Relaxed structures from a DFT study of these cases:
- a 2-atom Ir cluster on bare rutile TiO2(110)
- a single Ir adatom on bare rutile TiO2(110)
- a 3-atom Ir cluster on bare rutile TiO2(110)
- a 4-atom Ir cluster on bare rutile TiO2(110)
- a 5-atom Ir cluster on bare rutile TiO2(110)
- a 6-atom Ir cluster on bare rutile TiO2(110)

They can include metastable forms and reference structures, such as a clean host or a free molecule. Learned potentials proposed many of the starting structures, and made any amorphous part.

A slab (H12Ir6O78Ti36), relaxed in PBEsol with the first 54 atoms held:
132
Lattice="10.9719 0 0 3.3121 10.4601 0 0 0 28.6" pbc="T T F"
H 0.693 0.504 2
H 3.074 2.247 2
H 5.455 3.991 2
H 7.836 5.734 2
H 10.216 7.477 2
H 12.597 9.221 2
H 6.2 1.511 2.433
O 2.484 1.582 2.391
O 4.865 3.325 2.391
H 8.581 3.255 2.433
H 10.962 4.998 2.433
O 7.245 5.068 2.391
H 2.371 6.741 2.433
O 9.626 6.812 2.391
H 4.751 8.485 2.433
O 12.007 8.555 2.391
H 7.132 10.228 2.433
O 3.415 10.298 2.391
O 6.676 0.872 3.001
O 9.057 2.615 3.001
O 11.438 4.358 3.001
O 2.846 6.102 3.001
O 5.227 7.845 3.001
O 7.608 9.588 3.001
Ti 0 0 4.27
Ti 5.486 0 4.27
O 9.032 0.152 4.27
O 4.321 1.591 4.27
Ti 2.381 1.743 4.27
Ti 7.867 1.743 4.27
O 11.413 1.895 4.27
O 6.701 3.335 4.27
Ti 4.761 3.487 4.27
Ti 10.247 3.487 4.27
O 2.821 3.639 4.27
O 9.082 5.078 4.27
Ti 1.656 5.23 4.27
Ti 7.142 5.23 4.27
O 5.202 5.382 4.27
O 11.463 6.822 4.27
Ti 4.037 6.973 4.27
Ti 9.523 6.973 4.27
O 7.583 7.125 4.27
O 2.871 8.565 4.27
Ti 6.417 8.717 4.27
Ti 11.903 8.717 4.27
O 9.964 8.869 4.27
O 5.252 10.308 4.27
O 6.676 0.872 5.538
O 9.057 2.615 5.538
O 11.438 4.358 5.538
O 2.846 6.102 5.538
O 5.227 7.845 5.538
O 7.608 9.588 5.538
O 2.411 1.742 6.289
O 4.784 3.474 6.297
O 7.153 5.215 6.289
O 9.55 6.966 6.278
O 11.92 8.721 6.28
O 3.327 10.445 6.28
Ti 3.554 2.611 7.443
Ti 5.983 4.391 7.438
Ti 1.141 0.82 7.495
O 4.732 1.013 7.538
O 11.014 2.459 7.533
O 7.141 2.777 7.537
O 2.431 4.191 7.535
O 9.524 4.504 7.535
O 4.805 5.929 7.533
Ti 8.42 6.15 7.506
O 7.177 7.685 7.533
Ti 10.723 7.893 7.523
O 5.678 9.722 7.533
O 8.63 0.731 7.566
Ti 6.661 0.903 7.636
Ti 9.065 2.639 7.616
Ti 11.46 4.338 7.63
Ti 2.833 6.133 7.553
O 11.897 6.233 7.561
Ti 5.251 7.827 7.627
O 3.313 7.982 7.564
O 9.546 9.436 7.562
Ti 7.596 9.594 7.616
Ti 13.073 9.618 7.555
O 11.935 8.684 8.721
O 0.081 0.035 8.797
O 2.424 1.737 8.824
O 7.151 5.198 8.824
O 9.481 6.921 8.8
O 4.799 3.451 8.851
O 6.614 0.971 9.517
O 2.916 6.019 9.532
O 9.088 2.721 9.571
O 11.482 4.284 9.567
O 5.296 7.791 9.566
O 7.509 9.599 9.571
O 9.047 0.166 10.394
O 9.96 8.871 10.395
Ti 2.419 1.729 10.616
Ti 4.857 3.37 10.64
Ti 7.157 5.198 10.617
O 11.482 6.812 10.576
O 2.887 8.554 10.575
Ti 11.968 8.642 10.677
Ti 1.73 5.153 10.827
Ti 4.099 6.888 10.818
Ti 9.605 6.919 10.815
Ti 3.353 10.377 10.825
Ti 7.971 1.598 10.876
Ti 10.236 3.44 10.946
Ti 6.477 8.72 10.949
Ti 8.915 10.326 10.874
O 4.338 1.594 11.026
O 11.554 1.957 10.95
O 6.706 3.328 11.027
O 2.884 3.614 10.995
O 9.022 5.035 10.997
O 5.219 5.325 10.993
O 7.492 7.017 10.952
O 5.326 10.363 10.998
O 6.838 0.663 12.069
O 2.786 6.198 12.057
O 9.273 2.332 12.151
O 11.328 4.636 12.178
O 5.008 8.044 12.177
O 7.827 9.305 12.151
Ir 10.005 0.477 12.969
Ir 9.375 8.047 12.965
Ir 11.354 9.481 12.951
Ir 12.735 7.596 13.24
Ir 10.843 6.188 13.339
Ir 3.677 8.975 13.338

A slab (H12Ir6O78Ti36), relaxed in rev-vdW-DF2 with the first 54 atoms held:
132
Lattice="10.9719 0 0 3.3121 10.4601 0 0 0 28.6" pbc="T T F"
H 0.693 0.504 2
H 3.074 2.247 2
H 5.455 3.991 2
H 7.836 5.734 2
H 10.216 7.477 2
H 12.597 9.221 2
H 6.2 1.511 2.433
O 2.484 1.582 2.391
O 4.865 3.325 2.391
H 8.581 3.255 2.433
H 10.962 4.998 2.433
O 7.245 5.068 2.391
H 2.371 6.741 2.433
O 9.626 6.812 2.391
H 4.751 8.485 2.433
O 12.007 8.555 2.391
H 7.132 10.228 2.433
O 3.415 10.298 2.391
O 6.676 0.872 3.001
O 9.057 2.615 3.001
O 11.438 4.358 3.001
O 2.846 6.102 3.001
O 5.227 7.845 3.001
O 7.608 9.588 3.001
Ti 0 0 4.27
Ti 5.486 0 4.27
O 9.032 0.152 4.27
O 4.321 1.591 4.27
Ti 2.381 1.743 4.27
Ti 7.867 1.743 4.27
O 11.413 1.895 4.27
O 6.701 3.335 4.27
Ti 4.761 3.487 4.27
Ti 10.247 3.487 4.27
O 2.821 3.639 4.27
O 9.082 5.078 4.27
Ti 1.656 5.23 4.27
Ti 7.142 5.23 4.27
O 5.202 5.382 4.27
O 11.463 6.822 4.27
Ti 4.037 6.973 4.27
Ti 9.523 6.973 4.27
O 7.583 7.125 4.27
O 2.871 8.565 4.27
Ti 6.417 8.717 4.27
Ti 11.903 8.717 4.27
O 9.964 8.869 4.27
O 5.252 10.308 4.27
O 6.676 0.872 5.538
O 9.057 2.615 5.538
O 11.438 4.358 5.538
O 2.846 6.102 5.538
O 5.227 7.845 5.538
O 7.608 9.588 5.538
O 2.405 1.743 6.305
O 4.782 3.477 6.311
O 7.153 5.22 6.304
O 9.547 6.971 6.298
O 11.918 8.718 6.299
O 3.324 10.449 6.299
Ti 1.134 0.816 7.535
Ti 3.559 2.594 7.455
Ti 5.996 4.379 7.453
Ti 8.424 6.154 7.539
O 8.629 0.729 7.59
Ti 6.678 0.881 7.647
O 4.733 1.018 7.554
O 11.014 2.461 7.559
O 7.134 2.777 7.554
O 2.43 4.192 7.554
O 9.52 4.508 7.555
O 4.804 5.93 7.553
Ti 2.85 6.108 7.569
O 11.896 6.241 7.582
O 7.176 7.685 7.559
Ti 10.736 7.869 7.551
O 3.306 7.984 7.583
O 9.547 9.436 7.588
Ti 13.089 9.591 7.565
O 5.675 9.726 7.555
Ti 9.065 2.632 7.661
Ti 11.454 4.339 7.658
Ti 5.252 7.831 7.66
Ti 7.601 9.594 7.658
O 0.07 0.033 8.842
O 9.484 6.928 8.843
O 11.928 8.697 8.769
O 2.423 1.738 8.863
O 4.791 3.461 8.894
O 7.149 5.199 8.863
O 6.611 0.974 9.552
O 9.077 2.719 9.602
O 11.479 4.297 9.597
O 2.916 6.019 9.562
O 5.285 7.795 9.596
O 7.516 9.608 9.601
O 9.041 0.172 10.49
O 9.955 8.877 10.491
Ti 2.413 1.727 10.66
Ti 4.833 3.403 10.681
Ti 7.161 5.204 10.66
O 11.481 6.819 10.651
O 2.882 8.556 10.651
Ti 11.947 8.671 10.721
Ti 7.93 1.647 10.927
Ti 1.718 5.175 10.861
Ti 4.085 6.908 10.865
Ti 9.591 6.952 10.89
Ti 3.326 10.399 10.895
Ti 8.884 10.381 10.925
O 11.538 1.956 10.99
Ti 10.236 3.446 11.018
O 2.878 3.615 11.045
O 9.023 5.043 11.048
O 5.221 5.33 11.046
O 7.499 7.033 10.99
Ti 6.475 8.726 11.018
O 5.317 10.363 11.049
O 4.339 1.593 11.076
O 6.707 3.327 11.077
O 6.833 0.67 12.124
O 2.787 6.196 12.11
O 9.242 2.355 12.205
O 11.332 4.606 12.233
O 5.035 8.029 12.233
O 7.813 9.342 12.205
Ir 10.021 0.471 13.102
Ir 9.374 8.03 13.101
Ir 11.361 9.47 13.081
Ir 10.838 6.152 13.441
Ir 12.744 7.582 13.356
Ir 3.711 8.969 13.441

A slab (H12Ir6O78Ti36, net moment 4.8 μB), relaxed in PBEsol with the first 54 atoms held:
132
Lattice="10.9719 0 0 3.3121 10.4601 0 0 0 28.6" pbc="T T F"
H 0.693 0.504 2
H 3.074 2.247 2
H 5.455 3.991 2
H 7.836 5.734 2
H 10.216 7.477 2
H 12.597 9.221 2
H 6.2 1.511 2.433
O 2.484 1.582 2.391
O 4.865 3.325 2.391
H 8.581 3.255 2.433
H 10.962 4.998 2.433
O 7.245 5.068 2.391
H 2.371 6.741 2.433
O 9.626 6.812 2.391
H 4.751 8.485 2.433
O 12.007 8.555 2.391
H 7.132 10.228 2.433
O 3.415 10.298 2.391
O 6.676 0.872 3.001
O 9.057 2.615 3.001
O 11.438 4.358 3.001
O 2.846 6.102 3.001
O 5.227 7.845 3.001
O 7.608 9.588 3.001
Ti 0 0 4.27
Ti 5.486 0 4.27
O 9.032 0.152 4.27
O 4.321 1.591 4.27
Ti 2.381 1.743 4.27
Ti 7.867 1.743 4.27
O 11.413 1.895 4.27
O 6.701 3.335 4.27
Ti 4.761 3.487 4.27
Ti 10.247 3.487 4.27
O 2.821 3.639 4.27
O 9.082 5.078 4.27
Ti 1.656 5.23 4.27
Ti 7.142 5.23 4.27
O 5.202 5.382 4.27
O 11.463 6.822 4.27
Ti 4.037 6.973 4.27
Ti 9.523 6.973 4.27
O 7.583 7.125 4.27
O 2.871 8.565 4.27
Ti 6.417 8.717 4.27
Ti 11.903 8.717 4.27
O 9.964 8.869 4.27
O 5.252 10.308 4.27
O 6.676 0.872 5.538
O 9.057 2.615 5.538
O 11.438 4.358 5.538
O 2.846 6.102 5.538
O 5.227 7.845 5.538
O 7.608 9.588 5.538
O 2.437 1.761 6.312
O 4.745 3.451 6.313
O 7.164 5.222 6.29
O 9.547 6.969 6.308
O 11.915 8.703 6.308
O 3.329 10.448 6.289
Ti 8.321 6.068 7.435
Ti 13.147 9.602 7.435
O 8.638 0.703 7.535
Ti 1.286 0.922 7.455
O 11.008 2.457 7.538
O 7.134 2.758 7.55
Ti 5.892 4.294 7.456
O 9.504 4.513 7.546
O 4.799 5.946 7.538
O 11.882 6.26 7.534
O 7.187 7.676 7.536
Ti 10.737 7.831 7.472
O 3.293 8 7.546
O 9.571 9.416 7.524
O 5.682 9.73 7.549
Ti 6.7 0.859 7.57
O 4.753 1.013 7.594
Ti 9.066 2.606 7.632
O 2.417 4.202 7.583
Ti 11.445 4.344 7.572
Ti 2.867 6.097 7.571
Ti 5.242 7.841 7.632
Ti 7.622 9.569 7.571
Ti 3.593 2.602 7.711
O 2.331 1.693 8.817
O 4.839 3.53 8.818
O 7.194 5.255 8.81
O 14.259 10.428 8.81
O 9.547 6.977 8.862
O 11.906 8.705 8.862
O 6.745 0.801 9.533
O 11.404 4.404 9.533
O 2.824 6.156 9.532
O 7.664 9.51 9.534
O 9.075 2.603 9.556
O 5.243 7.833 9.556
O 4.321 1.605 10.565
O 2.855 3.606 10.569
Ti 7.171 5.23 10.59
Ti 9.557 6.981 10.649
Ti 11.9 8.696 10.649
Ti 3.317 10.442 10.59
Ti 5.472 0.034 10.709
Ti 1.701 5.184 10.71
Ti 2.376 1.722 10.876
O 11.361 1.797 10.859
O 6.787 3.414 10.852
Ti 4.796 3.494 10.876
O 5.324 5.411 10.859
O 5.163 10.261 10.852
O 9.019 0.086 11.018
Ti 7.934 1.74 10.966
Ti 10.214 3.473 10.966
O 9.129 5.126 11.013
O 11.471 6.824 11.017
Ti 4.074 7.012 10.966
O 7.662 7.128 11.018
O 2.824 8.544 11.013
Ti 6.415 8.662 10.966
O 9.988 8.848 11.022
O 6.498 1.108 12.092
O 9.072 2.607 12.086
O 11.648 4.105 12.093
O 3.036 5.835 12.092
O 5.243 7.838 12.086
O 7.447 9.839 12.093
Ir 3.366 0.875 13.206
Ir 5.307 2.295 13.206
Ir 1.868 2.92 13.209
Ir 3.809 4.341 13.208
Ir 2.638 1.911 15.256
Ir 4.54 3.303 15.255

A slab (H12Ir6O78Ti36, net moment 4.7 μB), relaxed in rev-vdW-DF2 with the first 54 atoms held:
132
Lattice="10.9719 0 0 3.3121 10.4601 0 0 0 28.6" pbc="T T F"
H 0.693 0.504 2
H 3.074 2.247 2
H 5.455 3.991 2
H 7.836 5.734 2
H 10.216 7.477 2
H 12.597 9.221 2
H 6.2 1.511 2.433
O 2.484 1.582 2.391
O 4.865 3.325 2.391
H 8.581 3.255 2.433
H 10.962 4.998 2.433
O 7.245 5.068 2.391
H 2.371 6.741 2.433
O 9.626 6.812 2.391
H 4.751 8.485 2.433
O 12.007 8.555 2.391
H 7.132 10.228 2.433
O 3.415 10.298 2.391
O 6.676 0.872 3.001
O 9.057 2.615 3.001
O 11.438 4.358 3.001
O 2.846 6.102 3.001
O 5.227 7.845 3.001
O 7.608 9.588 3.001
Ti 0 0 4.27
Ti 5.486 0 4.27
O 9.032 0.152 4.27
O 4.321 1.591 4.27
Ti 2.381 1.743 4.27
Ti 7.867 1.743 4.27
O 11.413 1.895 4.27
O 6.701 3.335 4.27
Ti 4.761 3.487 4.27
Ti 10.247 3.487 4.27
O 2.821 3.639 4.27
O 9.082 5.078 4.27
Ti 1.656 5.23 4.27
Ti 7.142 5.23 4.27
O 5.202 5.382 4.27
O 11.463 6.822 4.27
Ti 4.037 6.973 4.27
Ti 9.523 6.973 4.27
O 7.583 7.125 4.27
O 2.871 8.565 4.27
Ti 6.417 8.717 4.27
Ti 11.903 8.717 4.27
O 9.964 8.869 4.27
O 5.252 10.308 4.27
O 6.676 0.872 5.538
O 9.057 2.615 5.538
O 11.438 4.358 5.538
O 2.846 6.102 5.538
O 5.227 7.845 5.538
O 7.608 9.588 5.538
O 2.435 1.754 6.324
O 4.752 3.451 6.325
O 7.165 5.216 6.3
O 9.552 6.964 6.318
O 11.919 8.697 6.318
O 3.334 10.445 6.3
Ti 1.291 0.92 7.485
Ti 5.893 4.289 7.486
Ti 8.318 6.068 7.451
Ti 10.729 7.841 7.496
O 9.574 9.411 7.542
Ti 13.147 9.604 7.45
O 8.64 0.697 7.553
Ti 6.699 0.865 7.596
O 4.754 1.011 7.614
O 11.011 2.452 7.561
O 7.136 2.756 7.575
O 2.42 4.198 7.601
Ti 11.444 4.349 7.597
O 9.505 4.51 7.57
O 4.803 5.942 7.561
Ti 2.863 6.1 7.596
O 11.883 6.258 7.558
O 7.191 7.671 7.554
O 3.296 7.998 7.569
Ti 7.616 9.572 7.597
O 5.683 9.727 7.575
Ti 3.589 2.608 7.735
Ti 9.076 2.603 7.678
Ti 5.242 7.83 7.678
O 7.197 5.252 8.844
O 14.26 10.425 8.844
O 2.337 1.693 8.856
O 4.837 3.523 8.856
O 9.549 6.974 8.898
O 11.908 8.701 8.898
O 6.748 0.799 9.567
O 9.077 2.598 9.595
O 11.406 4.399 9.569
O 2.828 6.153 9.568
O 5.247 7.829 9.595
O 7.666 9.506 9.568
O 4.324 1.599 10.631
O 2.855 3.605 10.634
Ti 7.173 5.226 10.63
Ti 3.319 10.438 10.63
Ti 9.557 6.975 10.692
Ti 11.904 8.693 10.693
Ti 5.481 0.021 10.757
Ti 1.698 5.187 10.758
Ti 2.382 1.721 10.944
O 11.365 1.798 10.905
O 6.787 3.404 10.897
Ti 4.795 3.488 10.945
O 5.321 5.407 10.904
O 5.172 10.257 10.897
Ti 7.929 1.736 11.028
Ti 10.224 3.47 11.028
Ti 4.073 7 11.028
Ti 6.419 8.664 11.028
O 9.023 0.085 11.067
O 9.129 5.119 11.061
O 11.474 6.818 11.071
O 7.662 7.122 11.067
O 2.83 8.541 11.062
O 9.99 8.845 11.076
O 6.506 1.089 12.153
O 9.075 2.603 12.154
O 11.645 4.116 12.155
O 3.027 5.839 12.154
O 5.245 7.833 12.154
O 7.464 9.825 12.154
Ir 3.362 0.857 13.299
Ir 5.323 2.294 13.3
Ir 1.857 2.914 13.306
Ir 3.817 4.349 13.307
Ir 2.633 1.897 15.366
Ir 4.551 3.301 15.368
